Relaxed surfaces of MgGa2SiN4 (I-42m)

Miller indices refer to the conventional cell with roughly a = 4.6 Å, c = 8.6 Å. A slab's termination, or an adsorbate's site, needn't be the most stable one. Unless it was free, the lattice is the bulk crystal's, which may come from another functional.

A (102) slab (14 Ga, 7 Mg, 28 N and 7 Si atoms), relaxed in r2SCAN:
56
Lattice="4.5414 0 0 0 12.4411 0 0 0 23.8668" pbc="T T F"
N 3.507 6.141 7.136
Mg 2.384 4.518 7.245
N 3.151 9.307 7.197
N 3.24 12.167 7.349
N 3.5 2.884 7.375
Ga 2.448 1.406 7.532
Ga 2.478 7.594 7.471
Si 2.436 10.722 7.589
Mg 4.539 9.076 8.744
N 1.19 10.745 8.744
N 0.985 1.454 8.753
Si 4.51 2.914 8.756
N 1.002 4.323 8.804
Ga 4.503 5.984 8.756
Ga 4.539 12.252 8.826
N 1.228 7.483 8.969
N 3.543 2.873 10.249
Ga 2.256 4.364 10.331
N 3.264 6.029 10.336
Mg 2.251 1.279 10.416
Si 2.248 7.446 10.402
N 3.26 8.894 10.426
Ga 2.251 10.555 10.439
N 3.498 12.066 10.497
N 1.259 7.44 11.848
Ga 4.515 2.728 11.93
Mg 4.529 5.81 11.933
Ga 4.515 8.893 11.936
N 0.963 10.596 11.881
Si 4.506 12.031 11.933
N 0.963 1.024 11.986
N 1.259 4.18 12.019
Ga 2.251 1.065 13.427
N 3.26 2.726 13.441
N 3.498 11.995 13.37
Si 2.248 4.175 13.464
N 3.264 5.591 13.531
Ga 2.256 7.256 13.536
Mg 2.251 10.341 13.451
N 3.543 8.747 13.618
N 1.228 4.137 14.897
Ga 4.539 11.809 15.041
N 1.19 0.875 15.123
Mg 4.539 2.544 15.122
Ga 4.503 5.637 15.111
N 1.002 7.297 15.062
Si 4.51 8.706 15.11
N 0.985 10.167 15.113
Si 2.436 0.898 16.278
Ga 2.448 10.214 16.335
Ga 2.478 4.027 16.395
N 3.5 8.736 16.492
N 3.24 11.895 16.518
Mg 2.384 7.102 16.622
N 3.151 2.313 16.669
N 3.507 5.479 16.731

A (110) slab (8 Ga, 4 Mg, 16 N and 4 Si atoms), relaxed in r2SCAN with the first 16 atoms held:
32
Lattice="5.3276 0 0 -1.4564 5.1247 0 0 0 25.7443" pbc="T T F"
N 4.511 0.617 10.371
Ga 2.664 0 10.556
Ga -0.728 2.562 10.556
N 1.119 3.179 10.741
Mg 0 0 12.162
N 1.896 0.812 12.162
Si 1.936 2.562 12.162
N 3.608 3.079 12.162
N 1.119 3.179 13.582
Ga 2.664 0 13.767
Ga -0.728 2.562 13.767
N 4.511 0.617 13.952
Si 0 0 15.373
N 1.673 0.517 15.373
Mg 1.936 2.562 15.373
N 3.831 3.374 15.373
N 1.099 3.194 7.123
N 4.477 0.643 7.533
Ga -0.537 2.497 7.517
Ga 1.322 4.958 7.517
Si 5.318 0.007 8.926
N 1.656 0.533 8.944
Mg 1.963 2.541 8.896
N 3.811 3.386 8.944
N 4.508 0.619 16.801
Ga -0.724 2.559 17.009
Ga 1.212 5.121 17.009
N 1.096 3.197 17.204
Si 2.147 2.403 18.303
N 1.863 0.799 18.577
N 3.612 3.114 18.577
Mg -1.396 5.079 18.557

A (101) slab (12 Ga, 6 Mg, 24 N and 6 Si atoms), relaxed in r2SCAN:
48
Lattice="4.5414 0 0 0 9.6389 0 0 0 26.3372" pbc="T T F"
Mg 0.042 0.603 7.516
N 3.882 2.835 7.675
N 1.1 8.465 7.818
Ga 0.17 6.886 8.28
Ga 2.476 2.099 8.559
N 0.92 5.184 8.63
N 3.212 0.368 8.933
Si 0.029 3.738 8.991
Si 2.183 8.641 9.149
N 3.193 7.214 9.445
N 1.038 2.424 9.702
Ga 2.25 5.585 9.971
Ga 0.006 0.828 10.332
N 3.509 4.144 10.389
N 1.233 9.002 10.614
Mg 4.486 7.473 11.111
Mg 2.275 2.77 11.325
N 1.249 5.964 11.676
N 3.502 1.226 11.913
Ga 4.514 4.54 12.058
Ga 2.243 9.388 12.218
N 3.25 7.788 12.709
N 0.954 3.024 12.863
Si 2.237 6.397 13.055
Si 4.508 1.642 13.283
N 3.225 5.015 13.474
N 0.979 0.252 13.628
Ga 4.514 8.29 14.119
Ga 2.244 3.499 14.279
N 1.231 6.813 14.424
N 3.52 2.075 14.661
Mg 0.005 5.269 15.013
Mg 2.216 0.567 15.226
N 3.504 8.677 15.724
N 1.238 3.895 15.948
Ga 2.277 7.212 16.005
Ga 4.521 2.454 16.366
N 3.309 5.615 16.635
N 0.922 0.825 16.893
Si 4.454 9.038 17.188
Si 2.3 4.301 17.346
N 0.942 7.671 17.404
N 3.191 2.855 17.707
Ga 0.205 5.941 17.779
Ga 2.441 1.153 18.057
N 3.371 9.213 18.519
N 1.612 5.205 18.662
Mg 2.312 7.436 18.821

A (112) slab (8 Ga, 4 Mg, 16 N and 4 Si atoms), relaxed in r2SCAN with the first 12 atoms held:
32
Lattice="5.3276 0 0 0 6.4225 0 0 0 24.3743" pbc="T T F"
Mg 1.456 0 11.473
Ga 4.12 1.606 11.473
Si 1.456 3.211 11.473
Ga 4.12 4.817 11.473
N 5.111 3.211 11.989
N 2.273 1.791 12.09
N 2.273 4.632 12.09
N 4.888 0 12.285
Si 4.848 0 14.035
Ga 2.185 1.606 14.035
Mg 4.848 3.211 14.035
Ga 2.185 4.817 14.035
N 5.042 0 7.698
Ga 0.726 1.402 8.794
Ga 0.726 5.021 8.794
Si 3.75 0 8.916
Mg 3.409 3.211 9.089
N 2.011 0 9.302
N 4.281 1.502 9.626
N 1.458 3.211 9.552
N 4.281 4.92 9.626
N 3.171 0 14.519
N 0.355 1.393 14.694
N 0.355 5.029 14.694
N 2.926 3.211 14.804
Mg 3.056 0 16.592
Ga 0.031 1.866 16.557
Si 2.869 3.211 16.616
Ga 0.031 4.556 16.557
N 3.634 1.77 17.141
N 1.198 3.211 17.084
N 3.634 4.653 17.141
